Relaxed structures from a DFT study of Ti on B's site in Al7BN8 (Cm)

They can include metastable forms and reference structures, such as a clean host or a free molecule. Learned potentials proposed many of the starting structures, and made any amorphous part.

A periodic cell (Al105B14N120Ti, atomic moments summing to 0.9 μB), relaxed in r2SCAN:
240
Lattice="9.7746 -9.1373 5.2844 -9.7746 -9.1373 -5.2844 4.8652 -9.1373 -10.5552" pbc="T T T"
N -1.762 -16.548 -13.263
N -1.746 -20.002 -13.245
Al -4.888 -16.713 -13.151
Al 0.046 -22.873 -13.129
Al 0.047 -13.674 -13.131
N 0.827 -21.352 -12.274
N 0.51 -18.274 -12.269
Ti -2.217 -18.243 -12.331
N -4.25 -15.218 -12.277
N 0.823 -15.198 -12.277
Al -2.412 -15.115 -12.267
N 2.973 -21.329 -10.671
N 2.971 -15.221 -10.671
N -1.923 -12.178 -10.675
Al 4.866 -21.321 -10.55
Al -4.91 -15.232 -10.558
Al -0.026 -12.179 -10.552
N 3.112 -24.364 -10.532
Al 0.108 -21.327 -10.526
Al 0.024 -18.276 -10.452
N 3.087 -18.275 -10.537
N -1.774 -15.238 -10.534
Al 0.109 -15.225 -10.527
Al 4.866 -15.227 -10.548
N 3.115 -12.184 -10.53
Al 4.863 -9.137 -10.545
N -1.833 -18.29 -10.329
N 5.478 -25.901 -9.639
Al 2.472 -22.877 -9.64
N 5.484 -22.817 -9.63
N 0.629 -19.804 -9.61
Al 2.497 -19.78 -9.63
N 5.469 -19.818 -9.63
Al 2.496 -16.771 -9.63
N -4.294 -16.724 -9.625
Al -2.413 -16.695 -9.557
N 0.627 -16.747 -9.611
N 5.469 -16.731 -9.63
N -4.283 -13.735 -9.64
Al -2.403 -13.734 -9.638
N 0.592 -13.676 -9.631
Al 2.474 -13.672 -9.639
N 5.485 -13.731 -9.629
N 0.59 -10.684 -9.635
Al 2.466 -10.695 -9.645
N 5.484 -10.644 -9.636
Al 4.933 -22.842 -7.854
Al -4.822 -13.701 -7.862
Al 0.058 -13.717 -7.851
Al 4.935 -13.701 -7.853
Al -4.818 -10.673 -7.862
Al 4.899 -10.684 -7.864
Al 0.064 -10.646 -7.854
N 3.019 -22.963 -7.799
N 7.905 -22.641 -7.789
N 7.905 -19.906 -7.795
Al 0.063 -19.822 -7.837
Al 4.941 -19.782 -7.847
Al 9.823 -19.802 -7.847
N 3.028 -19.672 -7.788
N 3.028 -16.879 -7.788
Al 4.941 -16.766 -7.847
Al 0.064 -16.73 -7.837
Al 9.822 -16.747 -7.847
N 7.905 -16.645 -7.795
N 7.905 -13.909 -7.786
N -1.857 -13.831 -7.795
N 3.02 -13.585 -7.798
N -6.736 -10.788 -7.805
N 2.994 -10.806 -7.802
N -1.854 -10.534 -7.799
N 2.988 -7.466 -7.804
N -1.856 -16.594 -7.742
N 0.65 -21.329 -6.977
Al 2.489 -21.321 -6.973
N 5.69 -21.312 -7.01
B 7.327 -21.297 -7.002
N 10.417 -21.309 -6.982
N 0.807 -18.276 -7.009
B 2.442 -18.275 -6.989
N 5.528 -18.274 -6.984
Al 7.367 -18.275 -6.971
N 10.578 -18.275 -7.003
B 7.327 -15.252 -7.002
N -4.076 -15.228 -7.006
B -2.438 -15.23 -6.973
N 0.651 -15.221 -6.979
Al 2.49 -15.229 -6.974
N 5.689 -15.236 -7.01
N 10.415 -15.24 -6.982
Al 7.365 -12.29 -6.982
B -7.318 -12.205 -7.013
N -4.23 -12.188 -7.006
Al -2.39 -12.183 -6.984
N 0.801 -12.184 -7.011
B 2.428 -12.18 -7.001
N 5.525 -12.186 -6.992
N -4.069 -9.137 -7.023
B -2.434 -9.137 -7.003
N 0.657 -9.137 -6.993
Al 2.504 -9.137 -6.976
N 5.471 -9.124 -7.019
N -6.789 -12.216 -5.454
N 2.968 -18.275 -5.393
N 12.736 -18.275 -5.383
N -1.917 -15.222 -5.377
N 7.85 -15.238 -5.389
N 2.962 -12.178 -5.4
N -1.894 -9.137 -5.41
N 2.962 -6.097 -5.4
Al 5.006 -21.32 -5.252
Al 4.869 -18.275 -5.27
Al -0.016 -15.227 -5.266
N 3.128 -15.228 -5.25
Al 5.005 -15.23 -5.252
Al 9.747 -15.233 -5.268
Al -4.888 -12.188 -5.293
N -1.754 -12.191 -5.258
Al 0.119 -12.188 -5.255
Al 4.863 -12.179 -5.274
Al -4.75 -9.138 -5.266
Al 0 -9.137 -5.28
Al 0.118 -6.087 -5.254
N 3.129 -21.322 -5.25
Al 0.119 -18.276 -5.247
N 8.006 -18.276 -5.247
Al 9.88 -18.275 -5.248
N 8 -12.183 -5.246
N -6.638 -9.139 -5.244
N 3.083 -9.136 -5.229
Al 4.956 -9.133 -5.234
Al -7.284 -7.579 -4.457
N 0.606 -19.824 -4.351
Al 2.488 -19.832 -4.362
N 5.49 -19.772 -4.354
Al 7.37 -19.765 -4.357
Al -2.397 -16.784 -4.355
N 5.489 -16.778 -4.354
Al 7.37 -16.787 -4.356
N 0.606 -16.726 -4.352
Al 2.487 -16.718 -4.362
N 10.363 -16.729 -4.351
Al 12.238 -16.716 -4.363
N -4.286 -13.678 -4.352
Al -2.401 -13.67 -4.357
N 0.607 -13.73 -4.354
Al 2.486 -13.733 -4.371
N 5.49 -13.677 -4.356
Al 7.37 -13.685 -4.354
Al -7.277 -10.695 -4.434
N -4.235 -10.687 -4.398
Al -2.368 -10.688 -4.386
Al 2.468 -10.632 -4.354
N -4.238 -7.586 -4.397
Al -2.369 -7.587 -4.386
Al 2.467 -7.641 -4.353
N 0.607 -4.545 -4.352
Al 2.486 -4.541 -4.369
N 10.366 -13.738 -4.346
N 5.474 -10.686 -4.343
Al 7.355 -10.732 -4.268
N 0.587 -10.639 -4.348
N 0.586 -7.635 -4.347
Al 0.073 -16.763 -2.573
Al 9.838 -16.766 -2.57
Al 4.955 -16.739 -2.578
Al 0.071 -13.691 -2.579
Al 4.952 -13.711 -2.579
Al 9.831 -13.696 -2.566
Al -4.744 -10.733 -2.627
Al 0.049 -10.667 -2.57
Al 4.938 -10.649 -2.564
Al 0.048 -7.607 -2.57
Al 4.94 -7.625 -2.563
Al -4.742 -7.543 -2.628
Al 0.071 -4.583 -2.577
N -1.845 -16.879 -2.513
N 7.92 -16.88 -2.514
N 3.037 -16.625 -2.52
N 3.034 -13.817 -2.534
N -1.844 -13.581 -2.516
N 7.916 -13.584 -2.509
N -1.878 -10.776 -2.515
N 7.917 -10.824 -2.454
N 3.024 -10.531 -2.513
N 3.025 -7.743 -2.513
N -1.88 -7.498 -2.516
N -1.845 -4.694 -2.515
N 3.034 -4.457 -2.532
N 0.663 -18.275 -1.706
Al 2.505 -18.277 -1.702
Al -2.385 -15.232 -1.702
N 0.819 -15.222 -1.739
B 2.456 -15.205 -1.732
N 5.544 -15.224 -1.722
Al 7.384 -15.231 -1.7
N 10.575 -15.228 -1.725
B 12.2 -15.23 -1.717
B -2.428 -12.206 -1.704
N 0.65 -12.177 -1.714
Al 2.492 -12.178 -1.703
N 5.697 -12.184 -1.722
B 7.336 -12.184 -1.687
Al -2.445 -9.138 -1.699
N 0.806 -9.137 -1.731
B 2.441 -9.137 -1.713
N 5.538 -9.138 -1.706
Al 7.381 -9.14 -1.682
B -2.428 -6.069 -1.705
N 0.65 -6.097 -1.713
Al 2.492 -6.096 -1.702
N 0.82 -3.052 -1.737
Al -2.384 -3.042 -1.701
N 2.985 -15.193 -0.175
N 7.857 -12.192 -0.09
N 2.974 -9.137 -0.119
Al 0.12 -15.218 0.016
Al 4.886 -15.222 -0.01
N 8.019 -15.221 0.027
N 3.13 -12.171 0.023
Al 5.008 -12.18 0.031
Al 9.758 -12.187 0.02
Al 0.11 -9.137 0.021
Al 4.876 -9.137 0.011
N 8.016 -9.138 0.043
N 3.13 -6.103 0.024
Al 5.007 -6.094 0.032
Al 0.124 -3.052 0.02
Al 2.5 -13.66 0.911
N 5.488 -13.733 0.932
Al 7.374 -13.742 0.928
Al 2.489 -10.684 0.917
N 5.496 -10.634 0.931
Al 7.378 -10.629 0.93
Al 2.489 -7.59 0.917
N 5.496 -7.641 0.931
Al 2.501 -4.613 0.914
Al 9.848 -10.649 2.712
N 7.93 -10.533 2.772
B 7.344 -9.137 3.573

A periodic cell (Al42B5N48Ti, charge +1), relaxed in HSE06:
96
Lattice="9.7657 0 0.0055 4.8829 -9.1373 0.0027 -0.0177 0 -10.5579" pbc="T T T"
Al 5.003 -6.083 -10.545
N 12.898 -6.095 -10.538
Al 9.886 -3.056 -10.542
N 8.016 -3.044 -10.541
N 3.122 -0.001 -10.521
Al 5.007 -0.001 -10.544
Al 7.362 -7.592 -9.724
N 10.386 -7.585 -9.664
Al 12.256 -7.588 -9.672
N 5.502 -1.553 -9.667
Al 7.372 -1.552 -9.675
Al 2.48 -1.547 -9.727
N 5.483 -7.635 -9.634
Al 2.484 -4.621 -9.649
N 10.368 -4.596 -9.627
N 5.486 -4.543 -9.629
Al 7.367 -4.518 -9.646
N 10.367 -1.504 -9.631
Al 4.879 -7.569 -7.878
Al 9.915 -7.564 -7.889
N 7.995 -7.522 -7.921
Al 4.945 -4.591 -7.857
Al 9.829 -4.549 -7.855
N 3.113 -1.618 -7.924
Al 5.032 -1.575 -7.892
Al 9.762 -1.571 -7.876
N 12.745 -7.491 -7.8
N 3.031 -4.753 -7.797
N 7.914 -4.388 -7.793
N 7.861 -1.648 -7.803
N 5.538 -6.102 -6.995
N 10.596 -6.068 -6.999
B 12.214 -6.09 -6.995
Al 7.374 -5.996 -6.979
Al 2.491 -3.144 -6.983
N 5.714 -3.07 -7.003
B 7.332 -3.049 -6.997
N 10.421 -3.037 -6.993
N 0.657 -0.001 -7.019
Ti 2.577 -0.001 -7.014
N 5.447 -0.001 -6.991
Al 7.343 -0.001 -6.977
N 12.747 -6.096 -5.404
N 7.865 -3.043 -5.407
Al 4.878 -6.093 -5.274
N 8.01 -6.096 -5.255
Al 5.011 -3.053 -5.251
N 3.127 -3.044 -5.258
Al 9.76 -3.045 -5.272
Al 9.894 -6.086 -5.248
Al 0.06 -0.001 -5.214
N 3.041 -0.001 -5.156
Al 4.946 -0.001 -5.198
N 7.962 -0.001 -5.244
N 5.499 -4.6 -4.361
Al 7.381 -4.591 -4.362
Al 2.498 -4.548 -4.365
N 10.382 -4.539 -4.358
N 5.488 -7.594 -4.349
N 10.39 -7.616 -4.335
Al 12.262 -7.631 -4.345
Al 7.369 -7.534 -4.276
Al 2.486 -1.605 -4.28
N 5.508 -1.522 -4.337
Al 7.38 -1.508 -4.347
N 10.371 -1.545 -4.346
Al 4.956 -7.624 -2.562
Al 9.852 -7.593 -2.557
Al 4.964 -4.562 -2.582
Al 9.847 -4.577 -2.579
Al 4.968 -1.546 -2.56
Al 9.84 -1.515 -2.559
N 12.809 -7.748 -2.508
N 7.931 -7.462 -2.474
N 7.928 -4.695 -2.526
N 3.046 -4.444 -2.528
N 3.047 -1.678 -2.477
N 7.928 -1.391 -2.51
N 5.719 -6.088 -1.736
B 7.352 -6.072 -1.715
N 10.44 -6.08 -1.712
Al 12.277 -6.09 -1.703
B 2.469 -3.068 -1.718
N 5.558 -3.058 -1.715
Al 7.394 -3.05 -1.706
N 10.602 -3.05 -1.733
N 0.675 0 -1.715
Al 2.513 -0.001 -1.699
N 5.716 0 -1.739
B 7.349 -0.001 -1.723
N 2.986 -3.084 -0.153
N 7.869 -6.056 -0.15
N 7.877 -0.001 -0.134
Al 9.771 -6.08 -0.007
Al 4.888 -3.059 -0.01
Al 0.007 -0.001 -0.004

A periodic cell (Al42B5N48Ti, net moment 1 μB), relaxed in HSE06:
96
Lattice="9.7657 0 0.0055 4.8829 -9.1373 0.0027 -0.0177 0 -10.5579" pbc="T T T"
Al 4.999 -6.081 -10.543
N 12.895 -6.091 -10.537
Al 9.885 -3.056 -10.539
N 8.015 -3.047 -10.541
N 3.116 -0.002 -10.512
Al 5.004 -0.002 -10.542
Al 7.36 -7.577 -9.724
N 10.397 -7.587 -9.676
Al 12.261 -7.587 -9.671
Al 2.483 -1.562 -9.709
N 5.518 -1.551 -9.68
Al 7.381 -1.551 -9.673
N 5.478 -7.627 -9.638
Al 2.482 -4.618 -9.643
N 10.364 -4.598 -9.625
N 5.482 -4.54 -9.627
Al 7.365 -4.519 -9.642
N 10.366 -1.508 -9.633
N 8.018 -7.42 -7.974
N 3.149 -1.719 -7.965
Al 4.878 -7.59 -7.866
Al 9.905 -7.546 -7.901
Al 4.936 -4.591 -7.853
Al 9.821 -4.544 -7.85
Al 5.023 -1.595 -7.905
Al 9.77 -1.54 -7.862
N 12.729 -7.49 -7.801
N 3.023 -4.773 -7.792
N 7.909 -4.367 -7.79
N 7.85 -1.648 -7.803
Ti 7.559 -9.116 -7.05
N 5.48 -9.13 -7.023
N 5.532 -6.099 -6.998
N 10.597 -6.063 -6.997
B 12.211 -6.093 -7.004
Al 7.37 -5.984 -6.987
Al 2.489 -3.149 -6.99
N 5.719 -3.076 -6.999
B 7.331 -3.044 -7.006
N 10.416 -3.035 -6.994
N 5.406 -0.001 -6.992
Al 7.33 -0.001 -6.971
N 12.751 -6.099 -5.399
N 7.87 -3.045 -5.401
Al 4.88 -6.099 -5.277
N 8.005 -6.101 -5.255
Al 5.008 -3.051 -5.253
N 3.123 -3.046 -5.255
Al 9.763 -3.042 -5.274
Al 4.953 -9.136 -5.245
Al 9.89 -6.09 -5.25
Al 4.927 -0.002 -5.173
N 7.951 -0.002 -5.237
N 3.068 -0.012 -5.054
N 5.499 -4.6 -4.362
Al 7.381 -4.594 -4.367
Al 2.498 -4.55 -4.369
N 10.381 -4.541 -4.36
N 5.483 -7.595 -4.346
Al 7.37 -7.559 -4.278
N 10.402 -7.608 -4.328
Al 12.267 -7.633 -4.343
Al 2.483 -1.593 -4.277
N 5.521 -1.533 -4.331
Al 7.386 -1.51 -4.345
N 10.362 -1.545 -4.344
Al 4.959 -7.627 -2.565
Al 9.847 -7.59 -2.559
Al 4.964 -4.565 -2.586
Al 9.847 -4.575 -2.583
Al 4.965 -1.551 -2.563
Al 9.841 -1.514 -2.562
N 12.81 -7.751 -2.501
N 7.927 -7.449 -2.462
N 7.93 -4.688 -2.532
N 3.047 -4.453 -2.533
N 3.044 -1.695 -2.463
N 7.928 -1.389 -2.503
N 5.714 -6.087 -1.736
B 7.356 -6.075 -1.713
N 10.44 -6.078 -1.711
Al 12.277 -6.091 -1.702
B 2.474 -3.065 -1.713
N 5.557 -3.062 -1.714
N 10.597 -3.052 -1.732
Al 7.394 -3.049 -1.705
N 0.679 -0.001 -1.715
Al 2.517 -0.004 -1.698
N 5.711 -0.001 -1.74
B 7.352 -0.001 -1.72
N 7.866 -6.046 -0.163
N 2.984 -3.092 -0.162
N 7.886 -0.001 -0.134
Al 9.768 -6.082 -0.006
Al 4.885 -3.056 -0.008
Al 0.017 -0.001 0

A periodic cell (Al42B5N48Ti, charge -1, net moment 2 μB), relaxed in HSE06:
96
Lattice="9.7657 0 0.0055 4.8829 -9.1373 0.0027 -0.0177 0 -10.5579" pbc="T T T"
Al 0.005 -0.001 -10.554
Al 4.999 -6.079 -10.54
N 12.896 -6.088 -10.537
N 8.013 -3.05 -10.54
Al 9.882 -3.06 -10.537
N 3.113 -0.001 -10.517
Al 5.001 -0.001 -10.538
Al 7.363 -7.566 -9.714
N 10.414 -7.591 -9.686
Al 12.27 -7.588 -9.665
Al 2.481 -1.573 -9.717
Al 7.387 -1.551 -9.668
N 5.531 -1.548 -9.689
N 5.476 -7.626 -9.64
Al 2.482 -4.615 -9.636
N 10.363 -4.602 -9.622
N 5.48 -4.537 -9.625
Al 7.366 -4.524 -9.634
N 10.36 -1.513 -9.638
N 8.059 -7.32 -8.037
N 3.177 -1.82 -8.041
Al 4.893 -7.605 -7.855
Al 9.888 -7.543 -7.909
Al 5.005 -1.597 -7.912
Al 9.777 -1.534 -7.853
N 12.732 -7.488 -7.801
N 3.022 -4.791 -7.789
Al 4.932 -4.586 -7.849
Al 9.815 -4.554 -7.846
N 7.906 -4.349 -7.785
N 7.849 -1.65 -7.804
N 5.532 -6.095 -6.998
N 10.606 -6.068 -6.995
B 12.213 -6.103 -7.011
Al 7.374 -5.986 -7.003
Al 2.492 -3.153 -7.006
N 5.724 -3.072 -6.998
B 7.331 -3.036 -7.013
N 10.415 -3.044 -6.996
N 0.545 -0.001 -7.017
Ti 2.752 -0.001 -7.031
N 5.408 -0.001 -6.993
Al 7.333 -0.001 -6.97
N 12.757 -6.1 -5.393
N 7.874 -3.039 -5.396
Al 4.883 -6.099 -5.28
N 8 -6.098 -5.257
Al 9.886 -6.096 -5.256
N 3.118 -3.042 -5.26
Al 5.003 -3.044 -5.259
Al 9.766 -3.041 -5.277
Al 0.071 -0.001 -5.254
Al 4.909 -0.001 -5.17
N 7.945 -0.001 -5.227
N 3.082 -0.001 -4.939
Al 2.496 -4.551 -4.379
N 5.496 -4.595 -4.364
Al 7.378 -4.588 -4.376
N 10.379 -4.544 -4.361
N 5.474 -7.59 -4.34
Al 7.364 -7.552 -4.264
N 10.408 -7.603 -4.326
Al 12.268 -7.632 -4.341
Al 2.482 -1.588 -4.267
N 5.526 -1.537 -4.329
Al 7.385 -1.508 -4.343
N 10.358 -1.549 -4.338
Al 4.955 -7.625 -2.563
Al 9.841 -7.589 -2.563
Al 4.96 -4.563 -2.588
Al 9.842 -4.576 -2.585
Al 4.958 -1.55 -2.567
Al 9.839 -1.515 -2.56
N 12.808 -7.75 -2.494
N 7.922 -7.43 -2.45
N 7.926 -4.679 -2.539
N 3.043 -4.46 -2.542
N 3.039 -1.709 -2.453
N 7.927 -1.389 -2.497
N 5.708 -6.083 -1.736
B 7.358 -6.068 -1.71
N 10.436 -6.077 -1.71
Al 12.273 -6.09 -1.7
B 2.475 -3.071 -1.713
N 5.553 -3.062 -1.713
N 10.591 -3.056 -1.733
Al 7.39 -3.049 -1.703
N 0.68 -0.001 -1.716
Al 2.519 -0.001 -1.704
N 5.706 0 -1.741
B 7.351 -0.001 -1.714
N 7.862 -6.037 -0.177
N 2.979 -3.103 -0.18
N 7.893 -0.001 -0.137
Al 9.762 -6.089 0
Al 4.88 -3.05 -0.003

A periodic cell (Al42B5N48Ti, charge +1), relaxed in DD-RSH-CAM:
96
Lattice="9.7657 0 0.0055 4.8829 -9.1373 0.0027 -0.0177 0 -10.5579" pbc="T T T"
Al 5.001 -6.083 -10.544
N 12.897 -6.096 -10.538
Al 9.884 -3.056 -10.541
N 8.014 -3.044 -10.54
N 3.12 -0.001 -10.521
Al 5.006 -0.001 -10.542
Al 7.362 -7.593 -9.724
N 10.385 -7.585 -9.664
Al 12.254 -7.587 -9.673
Al 2.482 -4.622 -9.651
N 5.502 -1.553 -9.666
Al 7.37 -1.553 -9.676
Al 2.479 -1.547 -9.726
N 5.483 -7.634 -9.634
N 10.367 -4.595 -9.628
N 5.485 -4.544 -9.63
Al 7.365 -4.518 -9.648
N 10.367 -1.505 -9.632
Al 4.88 -7.568 -7.878
Al 9.915 -7.565 -7.889
N 7.994 -7.527 -7.918
Al 4.947 -4.592 -7.858
Al 9.83 -4.548 -7.855
N 3.112 -1.613 -7.921
Al 5.032 -1.574 -7.891
Al 9.762 -1.572 -7.876
N 12.747 -7.492 -7.801
N 3.031 -4.749 -7.798
N 7.915 -4.392 -7.795
N 7.863 -1.647 -7.804
N 5.538 -6.102 -6.996
N 10.595 -6.068 -6.999
B 12.214 -6.089 -6.995
Al 7.374 -5.997 -6.979
Al 2.491 -3.142 -6.982
N 5.712 -3.07 -7.003
B 7.331 -3.05 -6.997
N 10.421 -3.037 -6.993
N 0.656 -0.001 -7.018
Ti 2.573 -0.001 -7.014
N 5.45 -0.001 -6.991
Al 7.345 -0.001 -6.976
N 12.75 -6.096 -5.402
N 7.867 -3.044 -5.405
Al 4.88 -6.093 -5.275
N 8.009 -6.096 -5.255
Al 5.011 -3.053 -5.251
N 3.127 -3.044 -5.257
Al 9.762 -3.046 -5.272
Al 9.894 -6.086 -5.248
Al 0.059 -0.001 -5.213
N 3.043 -0.001 -5.161
Al 4.947 -0.001 -5.199
N 7.962 -0.001 -5.243
N 5.499 -4.598 -4.361
Al 7.379 -4.592 -4.362
Al 2.497 -4.547 -4.365
N 10.382 -4.54 -4.358
N 5.489 -7.595 -4.349
N 10.39 -7.616 -4.335
Al 12.261 -7.632 -4.346
Al 7.369 -7.535 -4.278
Al 2.486 -1.604 -4.281
N 5.508 -1.522 -4.337
Al 7.378 -1.507 -4.348
N 10.372 -1.544 -4.346
Al 4.957 -7.625 -2.562
Al 9.853 -7.592 -2.558
Al 4.966 -4.561 -2.582
Al 9.848 -4.578 -2.579
Al 4.97 -1.546 -2.56
Al 9.841 -1.514 -2.56
N 12.81 -7.745 -2.51
N 7.931 -7.465 -2.476
N 7.929 -4.693 -2.526
N 3.047 -4.446 -2.529
N 3.048 -1.675 -2.479
N 7.928 -1.394 -2.512
N 5.718 -6.088 -1.735
B 7.351 -6.074 -1.713
N 10.44 -6.08 -1.713
Al 12.276 -6.089 -1.702
B 2.469 -3.066 -1.716
N 5.558 -3.058 -1.715
Al 7.393 -3.05 -1.705
N 10.601 -3.05 -1.732
N 0.675 0 -1.715
Al 2.51 -0.001 -1.697
N 5.715 0 -1.737
B 7.348 -0.001 -1.722
N 7.871 -6.058 -0.147
N 2.988 -3.083 -0.15
N 7.88 -0.001 -0.131
Al 9.772 -6.08 -0.008
Al 4.89 -3.059 -0.011
Al 0.008 -0.001 -0.005

A periodic cell (Al42B5N48Ti, net moment 1 μB), relaxed in DD-RSH-CAM:
96
Lattice="9.7657 0 0.0055 4.8829 -9.1373 0.0027 -0.0177 0 -10.5579" pbc="T T T"
Al 4.998 -6.082 -10.543
N 12.894 -6.092 -10.537
Al 9.883 -3.055 -10.539
N 8.013 -3.046 -10.541
N 3.115 -0.002 -10.51
Al 5.003 -0.001 -10.541
Al 7.362 -7.574 -9.721
N 10.396 -7.586 -9.676
Al 12.258 -7.587 -9.672
Al 2.485 -1.565 -9.71
N 5.516 -1.552 -9.68
Al 7.377 -1.552 -9.674
N 5.48 -7.627 -9.637
Al 2.481 -4.62 -9.645
N 10.364 -4.597 -9.626
N 5.482 -4.542 -9.628
Al 7.364 -4.518 -9.643
N 10.366 -1.509 -9.633
N 8.018 -7.42 -7.972
N 3.148 -1.72 -7.965
Al 4.875 -7.59 -7.866
Al 9.903 -7.545 -7.902
Al 4.937 -4.594 -7.854
Al 9.822 -4.542 -7.851
Al 5.021 -1.596 -7.905
Al 9.765 -1.542 -7.863
N 12.728 -7.491 -7.804
N 3.024 -4.77 -7.794
N 7.909 -4.369 -7.792
N 7.848 -1.647 -7.806
N 5.468 -9.131 -7.023
Ti 7.548 -9.121 -7.049
N 5.533 -6.1 -6.998
N 10.595 -6.063 -6.997
B 12.21 -6.092 -7.004
Al 7.372 -5.985 -6.988
Al 2.491 -3.149 -6.991
N 5.717 -3.076 -7
B 7.329 -3.046 -7.006
N 10.417 -3.035 -6.995
N 5.406 -0.001 -6.992
Al 7.331 -0.001 -6.971
N 12.754 -6.098 -5.397
N 7.873 -3.045 -5.399
Al 4.883 -6.099 -5.277
N 8.004 -6.1 -5.255
Al 5.007 -3.051 -5.252
N 3.122 -3.045 -5.256
Al 9.766 -3.042 -5.274
Al 9.89 -6.09 -5.249
Al 0.064 0.001 -5.247
Al 4.929 -0.002 -5.171
N 7.947 -0.002 -5.236
N 3.075 -0.01 -5.052
N 5.5 -4.599 -4.362
Al 7.381 -4.594 -4.367
Al 2.498 -4.548 -4.37
N 10.382 -4.542 -4.36
N 5.484 -7.597 -4.347
Al 7.372 -7.56 -4.277
N 10.402 -7.607 -4.327
Al 12.265 -7.632 -4.344
Al 2.487 -1.589 -4.277
N 5.522 -1.534 -4.33
Al 7.384 -1.51 -4.346
N 10.364 -1.543 -4.345
Al 4.96 -7.627 -2.566
Al 9.849 -7.589 -2.559
Al 4.966 -4.564 -2.586
Al 9.849 -4.576 -2.583
Al 4.967 -1.552 -2.562
Al 9.843 -1.513 -2.563
N 12.812 -7.748 -2.502
N 7.928 -7.451 -2.463
N 7.931 -4.686 -2.532
N 3.049 -4.455 -2.534
N 3.045 -1.691 -2.464
N 7.93 -1.391 -2.505
N 5.713 -6.088 -1.734
B 7.357 -6.076 -1.711
N 10.441 -6.077 -1.712
Al 12.277 -6.09 -1.702
B 2.474 -3.064 -1.711
N 5.559 -3.062 -1.714
N 10.596 -3.052 -1.731
Al 7.394 -3.049 -1.705
N 0.679 -0.001 -1.715
Al 2.515 -0.003 -1.694
N 5.71 -0.001 -1.738
B 7.352 -0.001 -1.719
N 7.869 -6.047 -0.16
N 2.987 -3.092 -0.161
N 7.888 -0.001 -0.131
Al 9.77 -6.082 -0.007
Al 4.887 -3.057 -0.01
Al 0.018 -0.001 0

A periodic cell (Al42B5N48Ti, charge -1, net moment 2 μB), relaxed in DD-RSH-CAM:
96
Lattice="9.7657 0 0.0055 4.8829 -9.1373 0.0027 -0.0177 0 -10.5579" pbc="T T T"
Al 0.009 -0.001 -10.553
Al 5 -6.08 -10.54
N 12.896 -6.089 -10.537
Al 9.883 -3.059 -10.537
N 8.014 -3.049 -10.54
N 3.113 -0.001 -10.515
Al 5.001 -0.001 -10.538
Al 7.37 -7.561 -9.713
N 10.413 -7.591 -9.687
Al 12.265 -7.587 -9.669
Al 2.487 -1.578 -9.716
Al 7.383 -1.552 -9.671
N 5.531 -1.548 -9.69
N 5.48 -7.625 -9.638
Al 2.483 -4.616 -9.639
N 10.364 -4.6 -9.622
N 5.481 -4.539 -9.625
Al 7.366 -4.522 -9.636
N 10.363 -1.514 -9.636
N 8.065 -7.308 -8.042
N 3.183 -1.831 -8.046
Al 4.882 -7.602 -7.856
Al 9.886 -7.541 -7.91
Al 5.003 -1.599 -7.913
Al 9.765 -1.538 -7.855
N 12.724 -7.488 -7.804
N 3.023 -4.79 -7.79
Al 4.933 -4.588 -7.849
Al 9.817 -4.551 -7.846
N 7.906 -4.349 -7.787
N 7.841 -1.651 -7.807
N 5.535 -6.098 -7
N 10.604 -6.067 -6.995
B 12.211 -6.1 -7.011
Al 7.379 -5.985 -7.005
Al 2.496 -3.154 -7.008
N 5.722 -3.073 -6.998
B 7.329 -3.039 -7.013
N 10.418 -3.041 -6.998
N 0.505 -0.001 -7.019
Ti 2.699 -0.001 -7.03
N 5.405 -0.002 -6.992
Al 7.334 -0.001 -6.969
N 12.761 -6.101 -5.391
N 7.879 -3.038 -5.394
Al 4.887 -6.1 -5.28
N 8.002 -6.097 -5.256
Al 9.887 -6.094 -5.255
N 3.119 -3.042 -5.26
Al 5.005 -3.045 -5.258
Al 9.77 -3.04 -5.278
Al 0.058 -0.001 -5.252
Al 4.913 -0.001 -5.166
N 7.935 -0.001 -5.223
N 3.095 -0.001 -4.928
N 5.497 -4.595 -4.364
Al 7.379 -4.589 -4.377
Al 2.496 -4.549 -4.38
N 10.38 -4.544 -4.361
N 5.477 -7.593 -4.341
Al 7.37 -7.556 -4.264
N 10.408 -7.6 -4.324
Al 12.265 -7.63 -4.34
Al 2.488 -1.584 -4.267
N 5.526 -1.539 -4.327
Al 7.382 -1.509 -4.342
N 10.361 -1.546 -4.339
Al 4.958 -7.626 -2.564
Al 9.843 -7.587 -2.562
Al 4.962 -4.563 -2.588
Al 9.845 -4.577 -2.585
Al 4.96 -1.552 -2.565
Al 9.842 -1.514 -2.562
N 12.811 -7.747 -2.495
N 7.923 -7.431 -2.45
N 7.928 -4.677 -2.541
N 3.046 -4.462 -2.544
N 3.04 -1.708 -2.454
N 7.929 -1.392 -2.498
N 5.708 -6.083 -1.735
B 7.36 -6.069 -1.708
N 10.439 -6.076 -1.71
Al 12.274 -6.089 -1.699
B 2.477 -3.07 -1.711
N 5.556 -3.062 -1.713
N 10.591 -3.056 -1.732
Al 7.391 -3.049 -1.702
N 0.681 -0.001 -1.716
Al 2.518 -0.001 -1.7
N 5.707 -0.001 -1.74
B 7.353 -0.001 -1.713
N 7.865 -6.036 -0.177
N 2.983 -3.104 -0.18
N 7.896 -0.001 -0.134
Al 9.765 -6.087 -0.001
Al 4.883 -3.052 -0.004
